Relaxed point defects in KNaAl2H8 (R-3)

Each is one defect in a periodic cell, named by the atoms that it adds and removes. Nearby atoms may have rearranged, and its site needn't be the most stable one. Unless it was free, the lattice is the bulk crystal's, which may come from another functional.

Si in place of one Al atom (Al7H32K4Na4Si, charge -1), loosely relaxed in r2SCAN:
48
Lattice="-5.1321 -2.963 7.5956 0 5.9261 7.5956 -5.1321 2.963 -7.5956" pbc="T T T"
Na -7.669 1.533 -3.731
Na -2.684 1.62 -3.701
H -4.181 3.289 -2.966
H -6.006 2.14 -2.293
Si -5.316 3.444 -1.963
H -4.53 2.853 -0.792
K -5.237 0.149 -0.122
H -7.678 1.931 0.3
H -2.451 1.556 0.392
H -5.154 6.025 0.415
Al -7.792 1.696 1.912
Al -2.624 1.498 2.003
Al -5.135 5.913 2.036
H -8.483 0.231 2.121
H -3.446 0.151 2.397
H -3.453 2.831 2.392
H -5.957 4.577 2.444
H -6.269 1.632 2.476
H -3.581 5.808 2.495
H -8.669 2.87 2.591
H -5.829 7.256 2.604
H -1.147 1.461 2.659
Na -5.118 2.986 3.942
Na -0.384 3.198 4.031
H -1.468 5.72 4.944
H -6.543 0.114 5.04
H -4.123 1.223 5.049
H -2.302 3.444 4.954
H -6.926 5.631 5.036
H -7.128 2.933 5.195
H -4.302 -1.386 5.303
H -9.305 4.453 5.293
H -3.734 6.346 5.373
Al -2.858 4.92 5.544
Al -5.041 0.014 5.62
Al -7.729 4.368 5.643
H -4.419 4.132 5.661
H -5.151 0.181 7.231
H -2.52 4.807 7.161
K -2.737 2.112 7.297
H -7.63 4.466 7.266
K -0.086 5.888 7.483
K -7.621 1.47 7.64
H -5.144 3.167 8.057
Al -5.228 3.081 9.679
H -6.039 1.707 9.972
H -3.704 3.001 10.233
H -5.977 4.422 10.17
